Relaxed structures from a DFT study of a Si vacancy near the interface of SiO2 on 4H-SiC(11-20)

They can include metastable forms and reference structures, such as a clean host or a free molecule. Learned potentials proposed many of the starting structures, and made any amorphous part.

A periodic cell (C160H8O114Si211, charge -3, net moment 1 μB), relaxed in HSE06:
493
Lattice="10.6618 10.0772 0 -10.6618 10.0772 0 0.455 0.5969 26.1351" pbc="T T T"
C -2.558 12.189 0.54
C 8.104 12.186 0.543
C -4.275 9.53 0.575
C 6.414 9.517 0.623
Si -7.855 10.223 0.644
Si 2.805 10.224 0.635
C -7.837 12.149 0.596
C 2.828 12.15 0.598
Si 4.575 5.178 0.747
C -6.113 7.071 0.673
C 4.553 7.071 0.67
C -0.608 7.215 0.748
Si -4.315 7.629 0.687
Si 6.346 7.616 0.68
Si -2.564 10.271 0.737
Si 8.116 10.282 0.735
Si 4.571 15.266 0.748
Si 1.029 2.632 0.791
C 0.934 4.527 0.795
C -4.333 4.578 0.839
Si -0.742 5.349 0.813
C -9.584 9.512 0.757
C 1.093 9.51 0.756
Si 1.022 12.711 0.793
Si -4.335 12.793 0.802
Si 6.327 12.794 0.789
C 0.936 14.605 0.795
C -4.323 14.671 0.837
Si -0.74 15.423 0.815
C -0.61 17.296 0.754
Si 1.174 7.666 0.904
Si 1.178 17.746 0.912
Si 0.129 0.166 2.238
Si -1.635 2.722 2.158
C -3.38 7.063 2.212
C 7.275 7.11 2.227
Si -1.63 7.776 2.244
C -6.993 9.612 2.194
C 3.674 9.611 2.205
C -1.622 9.659 2.221
C 9.014 9.655 2.239
Si -5.194 10.208 2.185
Si 0.127 10.241 2.228
Si 5.446 10.219 2.176
Si -6.953 12.734 2.209
Si 3.697 12.741 2.203
Si -1.656 12.791 2.168
C 0.12 2.049 2.273
C 3.683 4.548 2.254
C -1.631 4.603 2.285
Si -3.407 5.214 2.323
Si 1.914 5.156 2.309
Si -6.937 7.72 2.272
Si 3.718 7.705 2.266
C -5.206 12.108 2.261
C 0.119 12.128 2.272
C 5.46 12.105 2.272
C 3.682 14.621 2.256
C -1.634 14.693 2.283
Si 1.912 15.236 2.309
Si -3.414 15.297 2.334
Si -1.614 17.845 2.25
C 1.982 7.029 2.384
C 1.984 17.104 2.386
C -4.245 9.557 3.548
C 6.357 9.61 3.733
C -7.872 12.14 3.745
C 2.791 12.13 3.748
C -2.539 12.156 3.724
C 8.133 12.158 3.731
Si 1.024 2.677 3.807
C -4.312 4.561 3.824
C 1.01 4.561 3.829
Si -0.754 5.214 3.819
Si 4.583 5.184 3.803
C -6.044 7.089 3.779
C -0.751 7.111 3.788
C 4.612 7.096 3.782
Si 1.024 7.721 3.832
Si 6.38 7.721 3.775
Si -4.282 7.789 3.759
C -9.64 9.608 3.764
C 1.025 9.608 3.77
Si -2.606 10.248 3.754
Si 2.792 10.238 3.758
Si -7.837 10.256 3.75
Si 8.128 10.267 3.77
Si -4.352 12.707 3.84
Si 1.004 12.748 3.807
Si 6.352 12.758 3.795
C 1.015 14.63 3.83
C -4.307 14.654 3.811
Si -0.756 15.282 3.822
Si 4.583 15.283 3.793
C -0.744 17.187 3.793
Si 1.043 17.797 3.839
C 0.127 2.056 5.333
Si -1.641 2.694 5.298
C -1.648 4.576 5.339
C 3.658 4.592 5.325
Si -3.423 5.226 5.341
Si 1.911 5.21 5.345
C -3.416 7.105 5.309
C 7.256 7.101 5.316
Si -6.936 7.724 5.314
Si -1.661 7.744 5.317
Si 3.694 7.716 5.312
C -7.164 9.545 5.3
C -1.666 9.622 5.297
C 3.688 9.609 5.297
C 9.016 9.621 5.306
Si -10.519 10.242 5.314
Si 0.101 10.238 5.31
Si 5.461 10.238 5.289
C 0.121 12.13 5.331
C 5.462 12.129 5.322
C -5.224 12.26 5.329
Si -6.928 12.743 5.301
Si -1.671 12.747 5.294
Si 3.684 12.759 5.297
C -1.647 14.648 5.339
C 3.689 14.643 5.325
Si -3.431 15.267 5.343
Si 1.913 15.274 5.346
Si -1.638 17.805 5.322
C 1.912 7.108 5.353
C 1.923 17.159 5.356
Si 4.584 5.193 6.846
C -6.071 7.091 6.85
C 4.585 7.1 6.845
Si 6.359 7.719 6.844
Si -4.302 7.789 6.842
C 6.352 9.611 6.834
Si -2.609 10.228 6.83
Si 2.789 10.241 6.834
Si 8.128 10.246 6.84
Si -7.845 10.256 6.846
C -7.873 12.144 6.842
C -2.546 12.137 6.839
C 2.792 12.135 6.836
C 8.125 12.138 6.841
Si -4.35 12.727 6.811
Si 1.027 2.685 6.864
C -4.307 4.568 6.872
C 1.016 4.576 6.877
Si -0.755 5.213 6.862
C -0.753 7.105 6.855
Si 1.016 7.731 6.868
C -9.649 9.616 6.865
C 1.016 9.617 6.852
Si 1.008 12.755 6.862
Si 6.35 12.765 6.855
C 1.021 14.644 6.878
C -4.302 14.663 6.889
Si -0.756 15.279 6.861
Si 4.585 15.29 6.856
C -0.745 17.179 6.858
Si 1.035 17.805 6.868
C -4.265 9.564 6.96
Si -5.175 10.226 8.336
C 0.123 2.062 8.409
Si -1.646 2.687 8.381
C -1.64 4.568 8.395
C 3.688 4.572 8.392
Si -3.413 5.208 8.398
Si 1.918 5.204 8.397
C -3.406 7.072 8.391
C 1.919 7.103 8.399
C 7.255 7.109 8.387
Si -6.958 7.732 8.364
Si -1.651 7.737 8.381
Si 3.694 7.72 8.368
C -6.977 9.611 8.389
C -1.631 9.621 8.385
C 3.683 9.611 8.376
C 9.011 9.617 8.384
Si 0.12 10.245 8.389
Si 5.457 10.243 8.371
C -5.207 12.135 8.402
C 0.122 12.14 8.409
C 5.457 12.136 8.394
Si -6.969 12.752 8.365
Si -1.666 12.755 8.366
Si 3.679 12.761 8.37
C 3.69 14.646 8.393
C -1.641 14.652 8.396
Si -3.418 15.284 8.39
Si 1.916 15.283 8.399
C 1.922 17.177 8.403
Si -1.636 17.805 8.384
Si 0.128 20.325 8.389
Si 1.017 2.687 9.943
C -4.305 4.566 9.938
C 1.028 4.575 9.943
Si -0.746 5.21 9.913
Si 4.586 5.199 9.914
C -6.069 7.096 9.9
C -0.737 7.102 9.919
C 4.593 7.096 9.898
Si -4.291 7.737 9.898
Si 1.03 7.73 9.923
Si 6.367 7.726 9.907
C -9.649 9.621 9.935
C 1.02 9.621 9.934
C 6.343 9.617 9.917
Si -7.863 10.24 9.907
Si -2.549 10.238 9.9
Si 2.79 10.241 9.91
Si 8.12 10.246 9.911
C -7.877 12.134 9.906
C -2.546 12.139 9.923
C 2.785 12.133 9.902
C 8.116 12.139 9.924
Si -4.325 12.755 9.918
Si 1.008 12.764 9.94
Si 6.341 12.762 9.932
C -4.301 14.652 9.938
C 1.029 14.652 9.944
Si -0.747 15.282 9.912
Si 4.586 15.283 9.918
C -0.736 17.18 9.921
Si 1.036 17.807 9.924
C -4.324 9.62 9.953
C -3.381 7.103 11.444
C 7.283 7.104 11.44
Si -6.953 7.715 11.417
Si -1.613 7.736 11.445
Si 3.705 7.711 11.417
C 9.006 9.621 11.45
Si 5.44 10.251 11.445
Si -6.993 12.753 11.424
Si -1.666 12.764 11.447
Si 3.665 12.757 11.424
Si -1.61 17.811 11.448
C 0.107 2.08 11.511
Si -1.661 2.691 11.452
C -1.629 4.577 11.451
C 3.696 4.561 11.458
Si -3.406 5.21 11.454
Si 1.931 5.208 11.466
C 1.932 7.103 11.457
C -6.985 9.603 11.461
C -1.655 9.622 11.452
C 3.68 9.602 11.452
Si -5.216 10.249 11.455
Si 0.117 10.256 11.462
C -5.22 12.144 11.485
C 5.44 12.141 11.479
C 0.107 12.157 11.51
C 3.695 14.638 11.459
C -1.628 14.655 11.453
Si -3.406 15.281 11.454
Si 1.93 15.287 11.468
C 1.932 17.18 11.459
Si 0.121 20.335 11.464
C -6.01 7.036 12.896
C 4.653 7.035 12.892
Si -4.276 7.744 12.943
Si 6.386 7.74 12.941
C -7.931 12.112 12.911
C 2.73 12.111 12.907
C -4.284 4.57 13.015
C 1.08 4.622 13.044
Si -0.713 5.232 12.955
Si 4.598 5.158 12.991
C -0.706 7.113 12.996
Si 1.074 7.744 12.998
C -4.359 9.632 13.001
C 0.999 9.621 13.004
C 6.305 9.63 12.98
Si -7.896 10.232 12.981
Si -2.58 10.225 12.975
Si 2.764 10.231 12.976
Si 8.083 10.227 12.974
C -2.581 12.124 12.99
C 8.08 12.124 12.989
Si -4.336 12.762 13.026
Si 6.327 12.765 13.025
C -4.283 14.648 13.017
C 1.08 14.699 13.045
Si 4.598 15.238 12.992
Si -0.713 15.308 12.956
C -0.705 17.19 12.996
Si 1.076 17.822 12.999
C 0.998 19.698 13.006
Si 1.015 2.723 13.052
Si 1.012 12.8 13.051
Si -1.687 2.734 14.429
Si -6.801 7.687 14.386
Si 3.861 7.685 14.382
Si -7.094 12.675 14.424
Si 3.566 12.674 14.421
Si -1.688 12.809 14.428
C -1.627 4.613 14.468
Si -3.379 5.305 14.485
C -3.401 7.164 14.498
C 2.079 7.21 14.522
C 7.262 7.165 14.494
Si -1.64 7.704 14.511
C -6.948 9.528 14.484
C 3.715 9.526 14.474
C -1.674 9.559 14.46
C 8.986 9.559 14.457
Si 0.034 10.218 14.498
Si 10.695 10.219 14.497
C -1.627 14.691 14.469
Si -3.379 15.381 14.484
C 2.078 17.288 14.527
Si -1.639 17.781 14.51
C 0.056 2.041 14.585
C 3.724 4.502 14.58
Si 1.992 5.329 14.581
Si -5.216 10.225 14.573
Si 5.444 10.225 14.559
C -5.307 12.123 14.562
C 0.057 12.118 14.587
C 5.353 12.121 14.555
C 3.723 14.577 14.581
Si 1.991 15.407 14.583
H -2.167 9.933 15.364
H 8.492 9.935 15.36
H -7.781 12.173 15.631
H 2.88 12.167 15.625
O -5.904 7.273 15.729
O 4.76 7.277 15.725
O 0.962 5.067 15.814
O -0.962 6.927 15.841
O -7.608 9.484 15.793
O -4.469 9.474 15.838
O 3.058 9.485 15.783
O 6.197 9.476 15.82
O 0.961 15.144 15.816
O -0.964 17.004 15.84
O -4.232 5.012 15.851
Si -0.644 5.321 15.892
Si 1.786 8.415 15.94
O 0.562 9.469 15.853
O -5.184 12.778 15.858
O 5.477 12.771 15.852
O -4.233 15.097 15.851
Si -0.645 15.397 15.893
Si 1.783 18.492 15.945
O 0.557 19.546 15.852
O 0.333 2.439 15.975
Si -4.369 7.829 15.961
Si 6.294 7.832 15.955
O -2.208 12.427 15.957
O 8.455 12.427 15.957
O 0.332 12.516 15.977
Si -5.673 14.363 15.971
Si 4.989 14.357 15.971
Si -0.975 2.822 16.924
Si -0.977 12.898 16.926
O -1.054 4.439 17.203
O -1.055 14.516 17.204
O 1.673 7.627 17.338
O 1.661 17.709 17.346
O 4.361 4.605 17.414
O -3.732 7.504 17.426
O 6.931 7.515 17.422
O 4.365 14.668 17.417
O -0.978 2.096 18.333
O -0.984 12.174 18.335
Si 1.726 7.809 18.934
Si -3.507 8.126 18.914
Si 7.154 8.134 18.912
Si 1.719 17.891 18.942
O -2.065 8.874 18.985
O 8.595 8.885 18.986
Si -6.112 14.363 18.975
Si 4.548 14.362 18.981
O -7.372 8.069 19.23
O 3.297 8.063 19.225
O -4.813 9.055 19.16
O 5.848 9.064 19.157
O 0.617 8.924 19.329
O -6.68 12.908 19.29
O 3.992 12.904 19.306
O 0.611 19.006 19.345
O -4.55 14.398 19.353
O 6.107 14.408 19.37
O -6.932 10.456 19.628
O 3.719 10.452 19.625
O 1.4 6.487 19.82
O 1.392 16.57 19.827
Si -1.34 2.142 19.901
O 3.744 5.341 19.867
Si -6.261 9.039 19.87
Si 4.4 9.039 19.866
Si -1.344 12.209 19.904
O 3.731 15.418 19.86
Si -0.83 9.216 19.999
Si -0.837 19.305 20.006
O -3.472 7.076 20.131
O 7.188 7.084 20.129
O 7.775 12.565 20.143
O -2.891 12.554 20.153
O 1.717 1.995 20.273
Si -7.353 11.838 20.262
Si 3.31 11.833 20.27
O 1.72 12.074 20.279
O -0.978 10.751 20.439
O 9.681 10.763 20.445
Si -3.791 13.79 20.649
O -0.479 3.223 20.727
O -0.484 13.29 20.731
Si 6.872 13.791 20.657
Si 2.47 5.721 20.777
Si 2.463 15.799 20.779
Si 0.999 2.996 21.32
O -2.932 4.886 21.335
Si 0.995 13.072 21.324
O -2.928 14.966 21.318
O 1.757 4.417 21.381
O -0.899 8.421 21.39
O -6.083 8.665 21.427
O 4.582 8.667 21.424
O 1.749 14.496 21.382
O -0.926 18.521 21.403
Si -3.487 6.375 21.589
Si -3.488 16.45 21.582
O -4.862 13.354 21.747
O -6.924 11.879 21.811
O 3.743 11.859 21.818
O 5.813 13.324 21.755
O 3.023 6.626 22.002
O 3.023 16.698 22.004
O -5.004 6.389 22.16
O 5.657 6.389 22.154
Si -6.26 7.384 22.401
Si 4.404 7.385 22.396
O -2.542 7.038 22.707
Si -5.641 12.305 22.681
Si 5.017 12.297 22.695
O -2.548 17.11 22.709
O 1.015 2.332 22.798
Si -1.649 8.378 22.82
O 1.019 12.41 22.802
Si -1.667 18.454 22.834
O -4.714 11.035 22.951
O 5.929 11.027 23.014
O -2.631 9.619 23.084
O 7.999 9.6 23.141
O -6.279 7.888 23.921
O 4.393 7.893 23.917
Si -3.437 10.753 23.915
O -2.564 12.12 23.942
O -0.523 8.291 23.977
Si 7.216 10.756 23.96
O 8.103 12.113 23.959
O -6.12 12.985 24.045
O 4.534 12.999 24.046
O -0.529 18.366 23.98
O -0.612 3.78 24.072
O -0.615 13.853 24.079
Si 0.868 3.148 24.192
Si 0.863 13.224 24.194
O 2.24 4.019 24.355
O 2.233 14.104 24.358
O -3.06 4.56 24.463
O -3.052 14.645 24.457
Si -2.003 3.314 24.792
Si -2.01 13.383 24.796
Si 3.65 3.657 25.155
Si 3.641 13.746 25.154
O -4.169 10.422 25.326
Si -6.701 8.347 25.409
Si 3.963 8.343 25.404
Si -0.366 8.982 25.433
O 6.491 10.475 25.402
Si -0.361 19.052 25.434
Si -2.9 5.787 25.548
O -3.231 7.397 25.474
O 7.451 7.407 25.482
O -6.797 9.982 25.49
O 3.885 9.981 25.495
O -1.522 10.11 25.527
O 9.138 10.101 25.542
Si -2.89 15.861 25.546
O 0.765 2.458 25.649
O 4.327 5.087 25.551
O 0.964 9.952 25.552
O 0.778 12.528 25.649
O 4.321 15.169 25.555
O 0.955 20.034 25.551
O -1.29 5.632 25.715
O 2.475 7.742 25.716
H -4.627 12.974 25.744
O -1.279 15.724 25.707
O 2.468 17.821 25.719
H 6.016 12.946 25.757
H 1.917 5.524 26.063
H 1.918 15.606 26.064

A periodic cell (C160H8O114Si211, charge -4), relaxed in HSE06:
493
Lattice="10.6618 10.0772 0 -10.6618 10.0772 0 0.455 0.5969 26.1351" pbc="T T T"
C -2.557 12.188 0.541
C 8.102 12.187 0.543
C -4.277 9.531 0.579
C 6.411 9.517 0.618
Si 2.807 10.222 0.636
C -7.839 12.147 0.601
C 2.83 12.149 0.598
C -6.114 7.071 0.675
C 4.553 7.068 0.67
C -0.608 7.214 0.749
Si -4.318 7.631 0.693
Si 6.345 7.615 0.68
Si -7.855 10.218 0.661
Si -2.567 10.268 0.743
Si 8.112 10.282 0.734
Si 1.029 2.628 0.798
C 0.934 4.525 0.798
C -4.335 4.578 0.841
Si 4.574 5.173 0.752
Si -0.742 5.347 0.818
C -9.588 9.514 0.758
C 1.097 9.508 0.755
Si 1.024 12.712 0.796
Si -4.336 12.79 0.809
Si 6.326 12.795 0.792
C 0.937 14.606 0.794
C -4.323 14.669 0.837
Si 4.57 15.269 0.753
Si -0.74 15.425 0.816
C -0.612 17.297 0.753
Si 1.174 7.663 0.906
Si 1.178 17.749 0.918
Si 0.123 0.162 2.242
Si -1.634 2.722 2.162
C -3.381 7.063 2.214
C 7.274 7.112 2.224
Si -1.632 7.776 2.248
C -6.996 9.611 2.205
C 3.674 9.609 2.204
C -1.611 9.658 2.217
C 9.004 9.657 2.233
Si -5.199 10.207 2.2
Si 0.133 10.239 2.227
Si 5.446 10.219 2.177
Si -6.956 12.723 2.223
Si 3.698 12.744 2.206
Si -1.653 12.792 2.169
C 0.117 2.047 2.275
C 3.683 4.543 2.257
C -1.633 4.602 2.288
Si -3.409 5.216 2.327
Si 1.915 5.151 2.313
Si -6.938 7.726 2.283
Si 3.718 7.702 2.268
C -5.205 12.109 2.266
C 0.123 12.125 2.271
C 5.46 12.104 2.273
C 3.681 14.621 2.258
C -1.633 14.694 2.282
Si 1.911 15.239 2.313
Si -3.413 15.299 2.334
Si -1.615 17.847 2.252
C 1.983 7.026 2.384
C 1.982 17.104 2.389
C -4.221 9.558 3.534
C 6.355 9.609 3.732
C 2.793 12.128 3.749
C -2.531 12.157 3.722
C 8.131 12.157 3.732
Si 1.031 2.667 3.811
C -4.316 4.563 3.826
C 1.01 4.557 3.831
Si -0.752 5.212 3.821
Si 4.585 5.178 3.807
C -6.049 7.095 3.784
C -0.75 7.11 3.789
C 4.612 7.094 3.783
Si 1.024 7.718 3.834
Si 6.379 7.72 3.775
Si -4.29 7.797 3.764
C -9.659 9.608 3.752
C 1.029 9.606 3.77
Si -7.829 10.222 3.81
Si -2.598 10.25 3.753
Si 2.794 10.237 3.759
Si 8.126 10.266 3.771
C -7.873 12.129 3.75
Si -4.344 12.709 3.844
Si 1.006 12.748 3.807
Si 6.351 12.761 3.798
C 1.013 14.624 3.828
C -4.303 14.659 3.807
Si -0.755 15.283 3.823
Si 4.579 15.296 3.799
C -0.748 17.186 3.791
Si 1.042 17.803 3.848
C 0.125 2.052 5.334
Si -1.639 2.691 5.299
C -1.649 4.575 5.34
C 3.662 4.585 5.326
Si -3.424 5.229 5.342
Si 1.915 5.203 5.346
C -3.415 7.107 5.309
C 7.254 7.1 5.317
Si -1.662 7.746 5.317
Si 3.694 7.713 5.313
Si -6.956 7.795 5.314
C -7.122 9.564 5.3
C -1.657 9.622 5.297
C 3.688 9.607 5.297
C 9.009 9.62 5.306
Si -10.517 10.233 5.314
Si 0.105 10.237 5.31
Si 5.461 10.238 5.289
C 0.125 12.128 5.332
C 5.461 12.128 5.323
C -5.201 12.282 5.33
Si -6.919 12.718 5.301
Si -1.668 12.747 5.295
Si 3.684 12.762 5.298
C -1.646 14.648 5.339
C 3.685 14.642 5.325
Si -3.431 15.266 5.344
Si 1.907 15.278 5.347
Si -1.639 17.804 5.322
C 1.913 7.104 5.354
C 1.913 17.142 5.357
Si 4.586 5.187 6.844
C -6.075 7.098 6.844
C 4.585 7.097 6.846
Si 6.359 7.717 6.844
Si -4.309 7.798 6.836
C 6.349 9.611 6.836
Si -7.833 10.222 6.786
Si -2.598 10.23 6.834
Si 2.791 10.24 6.834
Si 8.126 10.245 6.84
C -7.873 12.132 6.839
C -2.536 12.138 6.842
C 2.793 12.133 6.837
C 8.123 12.138 6.842
Si -4.341 12.728 6.809
Si 1.034 2.675 6.861
C -4.31 4.57 6.872
C 1.016 4.572 6.877
Si -0.753 5.211 6.861
C -0.752 7.104 6.855
Si 1.016 7.728 6.867
C -9.665 9.616 6.876
C 1.02 9.615 6.853
Si 1.01 12.755 6.863
Si 6.35 12.768 6.854
C 1.019 14.638 6.881
C -4.297 14.667 6.894
Si -0.756 15.28 6.86
Si 4.581 15.303 6.85
C -0.75 17.178 6.861
Si 1.034 17.81 6.86
C -4.237 9.568 6.972
Si -5.178 10.226 8.322
C 0.122 2.061 8.41
Si -1.645 2.686 8.379
C -1.641 4.567 8.394
C 3.689 4.568 8.391
Si -3.414 5.21 8.395
Si 1.92 5.2 8.394
C -3.406 7.072 8.39
C 1.92 7.1 8.399
C 7.255 7.11 8.391
Si -6.957 7.737 8.354
Si -1.652 7.738 8.378
Si 3.694 7.718 8.367
C -6.978 9.61 8.379
C -1.618 9.62 8.389
C 3.684 9.61 8.378
C 9.003 9.619 8.39
Si 0.126 10.243 8.391
Si 5.457 10.243 8.37
C -5.205 12.135 8.4
C 0.126 12.138 8.412
C 5.456 12.136 8.395
Si -6.972 12.741 8.353
Si -1.662 12.755 8.365
Si 3.68 12.764 8.368
C 3.689 14.646 8.391
C -1.64 14.652 8.399
Si -3.416 15.287 8.391
Si 1.916 15.286 8.396
C 1.921 17.176 8.402
Si -1.636 17.807 8.383
Si 0.124 20.321 8.384
Si 1.017 2.684 9.938
C -4.306 4.566 9.938
C 1.028 4.574 9.943
Si -0.745 5.209 9.909
Si 4.586 5.195 9.91
C -6.069 7.095 9.898
C -0.736 7.101 9.919
C 4.593 7.095 9.899
Si -4.292 7.738 9.892
Si 1.03 7.728 9.921
Si 6.366 7.727 9.906
C -9.651 9.62 9.935
C 1.025 9.62 9.938
C 6.34 9.617 9.921
Si -7.862 10.237 9.891
Si -2.549 10.237 9.895
Si 2.792 10.24 9.91
Si 8.117 10.246 9.91
C -7.877 12.132 9.904
C -2.545 12.138 9.922
C 2.787 12.133 9.903
C 8.115 12.139 9.925
Si -4.326 12.753 9.913
Si 1.01 12.765 9.939
Si 6.341 12.763 9.93
C -4.301 14.652 9.939
C 1.03 14.652 9.945
Si -0.745 15.283 9.911
Si 4.585 15.286 9.913
C -0.736 17.18 9.922
Si 1.037 17.808 9.918
C -4.324 9.62 9.951
Si -1.661 2.691 11.45
C -3.381 7.103 11.443
C 7.283 7.104 11.441
Si -6.953 7.716 11.411
Si -1.613 7.736 11.442
Si 3.705 7.71 11.415
Si -5.217 10.248 11.449
Si 5.44 10.251 11.445
Si -6.994 12.751 11.418
Si -1.666 12.763 11.444
Si 3.666 12.758 11.422
Si -1.609 17.812 11.445
C 0.107 2.079 11.511
C -1.629 4.577 11.451
C 3.696 4.56 11.457
Si -3.406 5.211 11.45
Si 1.931 5.206 11.463
C 1.932 7.101 11.457
C -6.986 9.603 11.457
C -1.654 9.621 11.452
C 3.68 9.601 11.454
C 9.005 9.622 11.451
Si 0.117 10.255 11.46
C -5.22 12.143 11.484
C 5.44 12.141 11.48
C 0.108 12.156 11.511
C 3.695 14.638 11.458
C -1.628 14.654 11.453
Si -3.406 15.281 11.452
Si 1.93 15.288 11.465
C 1.932 17.181 11.459
Si 0.122 20.334 11.46
C -6.01 7.037 12.894
C 4.654 7.035 12.892
Si -4.277 7.744 12.939
Si 6.386 7.739 12.939
C -7.931 12.111 12.91
C 2.73 12.111 12.907
Si 1.015 2.722 13.049
C -4.285 4.57 13.015
C 1.08 4.621 13.043
Si -0.713 5.232 12.952
Si 4.598 5.156 12.987
C -0.706 7.113 12.996
Si 1.074 7.744 12.995
C -4.359 9.632 13
C 0.999 9.62 13.005
C 6.305 9.63 12.981
Si -7.895 10.231 12.975
Si -2.58 10.224 12.971
Si 2.764 10.231 12.975
Si 8.084 10.227 12.972
C -2.581 12.123 12.99
C 8.08 12.124 12.99
Si -4.337 12.761 13.022
Si 1.012 12.8 13.049
Si 6.326 12.765 13.024
C -4.283 14.647 13.017
C 1.08 14.699 13.045
Si 4.598 15.239 12.989
Si -0.713 15.308 12.953
C -0.705 17.19 12.996
Si 1.076 17.823 12.995
C 0.998 19.698 13.006
Si -1.687 2.734 14.426
Si -6.8 7.687 14.382
Si 3.861 7.684 14.38
Si -7.094 12.674 14.42
Si 3.566 12.675 14.418
Si -1.688 12.809 14.425
C -1.627 4.614 14.467
Si -3.38 5.306 14.482
C -3.401 7.165 14.498
C 2.079 7.21 14.522
C 7.262 7.165 14.494
Si -1.641 7.704 14.508
C -6.948 9.528 14.481
C 3.715 9.526 14.474
C -1.674 9.559 14.459
C 8.986 9.559 14.458
Si 0.033 10.218 14.496
Si 10.696 10.219 14.494
C -1.627 14.69 14.468
Si -3.379 15.381 14.482
C 2.078 17.288 14.526
Si -1.639 17.781 14.508
C 0.056 2.04 14.584
C 3.724 4.501 14.579
Si 1.991 5.328 14.578
Si -5.216 10.225 14.569
Si 5.444 10.225 14.558
C -5.307 12.123 14.56
C 0.056 12.117 14.586
C 5.353 12.121 14.554
C 3.723 14.577 14.58
Si 1.991 15.407 14.58
H -2.168 9.933 15.363
H 8.493 9.934 15.36
H -7.778 12.174 15.63
H 2.88 12.169 15.624
O -5.905 7.275 15.728
O 4.759 7.278 15.726
O 0.962 5.068 15.813
O -0.963 6.927 15.841
O -7.609 9.486 15.79
O -4.471 9.475 15.838
O 3.057 9.485 15.783
O 6.197 9.476 15.821
O 0.962 15.145 15.815
O -0.965 17.004 15.841
O -4.232 5.013 15.85
Si -0.644 5.322 15.889
Si 1.786 8.414 15.937
O 0.562 9.47 15.853
O -5.182 12.778 15.856
O 5.477 12.771 15.852
O -4.233 15.097 15.851
Si -0.645 15.398 15.89
Si 1.783 18.493 15.941
O 0.557 19.547 15.853
O 0.334 2.439 15.976
Si -4.37 7.831 15.958
Si 6.294 7.832 15.953
O -2.208 12.428 15.957
O 8.455 12.428 15.957
O 0.333 12.515 15.978
Si -5.673 14.362 15.968
Si 4.989 14.358 15.968
Si -0.974 2.824 16.922
Si -0.977 12.9 16.924
O -1.053 4.44 17.202
O -1.054 14.517 17.203
O 1.673 7.628 17.337
O 1.662 17.712 17.344
O 4.363 4.603 17.413
O -3.735 7.507 17.426
O 6.93 7.517 17.422
O 4.365 14.668 17.416
O -0.979 2.1 18.333
O -0.985 12.176 18.335
Si 1.725 7.811 18.933
Si -3.509 8.127 18.914
Si 7.154 8.135 18.911
Si 1.72 17.893 18.94
O -2.066 8.874 18.987
O 8.595 8.887 18.986
Si -6.112 14.363 18.974
Si 4.549 14.363 18.979
O -7.372 8.072 19.229
O 3.296 8.066 19.224
O -4.814 9.059 19.162
O 5.849 9.066 19.158
O 0.616 8.926 19.329
O -6.68 12.909 19.291
O 3.991 12.907 19.307
O 0.611 19.006 19.345
O -4.55 14.399 19.354
O 6.108 14.407 19.366
O -6.934 10.458 19.629
O 3.72 10.455 19.625
O 1.4 6.489 19.819
O 1.395 16.571 19.825
Si -1.339 2.144 19.901
O 3.743 5.343 19.864
Si -6.262 9.041 19.872
Si 4.4 9.041 19.867
Si -1.344 12.211 19.904
O 3.734 15.421 19.858
Si -0.83 9.217 20.001
Si -0.837 19.306 20.007
O -3.477 7.077 20.13
O 7.187 7.084 20.126
O 7.776 12.567 20.146
O -2.891 12.558 20.154
O 1.718 1.997 20.276
Si -7.352 11.84 20.266
Si 3.311 11.835 20.272
O 1.721 12.074 20.281
O -0.978 10.753 20.437
O 9.682 10.765 20.442
O -0.478 3.225 20.726
O -0.482 13.292 20.73
Si -3.792 13.792 20.652
Si 6.871 13.793 20.657
Si 2.471 5.723 20.776
Si 2.466 15.801 20.777
Si 0.999 2.997 21.325
O -2.934 4.889 21.334
Si 0.996 13.073 21.326
O -2.928 14.969 21.318
O 1.757 4.419 21.378
O -0.896 8.423 21.392
O -6.085 8.667 21.428
O 4.581 8.669 21.424
O 1.751 14.496 21.377
O -0.925 18.522 21.402
Si -3.49 6.378 21.59
Si -3.489 16.453 21.582
O -4.864 13.355 21.748
O -6.922 11.879 21.812
O 3.745 11.858 21.819
O 5.807 13.328 21.75
O 3.023 6.628 21.999
O 3.023 16.701 22.001
O 5.656 6.391 22.149
O -5.006 6.394 22.161
Si -6.262 7.388 22.407
Si 4.404 7.387 22.398
O -2.541 7.042 22.703
Si -5.639 12.306 22.686
Si 5.018 12.3 22.697
O -2.549 17.115 22.705
O 1.015 2.335 22.8
Si -1.648 8.381 22.823
O 1.02 12.412 22.802
Si -1.666 18.458 22.836
O -4.709 11.038 22.948
O 5.935 11.032 23.01
O -2.629 9.623 23.078
O 8.001 9.606 23.133
O -6.285 7.893 23.923
O 4.392 7.893 23.917
Si -3.435 10.754 23.919
O -2.563 12.122 23.941
O -0.522 8.294 23.978
Si 7.22 10.76 23.962
O 8.104 12.119 23.958
O -6.12 12.987 24.047
O 4.535 13.003 24.045
O -0.529 18.369 23.979
O -0.612 3.781 24.069
O -0.614 13.851 24.079
Si 0.868 3.15 24.197
Si 0.864 13.226 24.198
O 2.244 4.016 24.355
O 2.236 14.104 24.355
O -3.059 4.564 24.464
O -3.05 14.646 24.455
Si -2.002 3.319 24.797
Si -2.01 13.383 24.802
Si 3.65 3.652 25.164
Si 3.642 13.748 25.159
O -4.167 10.418 25.324
Si 3.963 8.341 25.409
Si -6.703 8.351 25.418
Si -0.368 8.983 25.439
O 6.487 10.475 25.397
Si -0.36 19.055 25.437
O -3.231 7.398 25.475
O 7.449 7.405 25.479
O -6.8 9.985 25.495
O 3.887 9.98 25.493
O -1.526 10.11 25.526
O 9.133 10.102 25.537
Si -2.89 15.86 25.549
O 0.953 20.038 25.548
O 4.327 5.085 25.553
Si -2.901 5.789 25.555
O 0.962 9.953 25.553
O 0.781 12.528 25.65
O 4.323 15.17 25.556
O 0.763 2.46 25.652
O -1.29 5.63 25.718
O 2.475 7.741 25.714
H -4.624 12.974 25.746
O -1.279 15.724 25.706
O 2.465 17.824 25.721
H 6.016 12.947 25.759
H 1.918 5.522 26.066
H 1.921 15.608 26.065
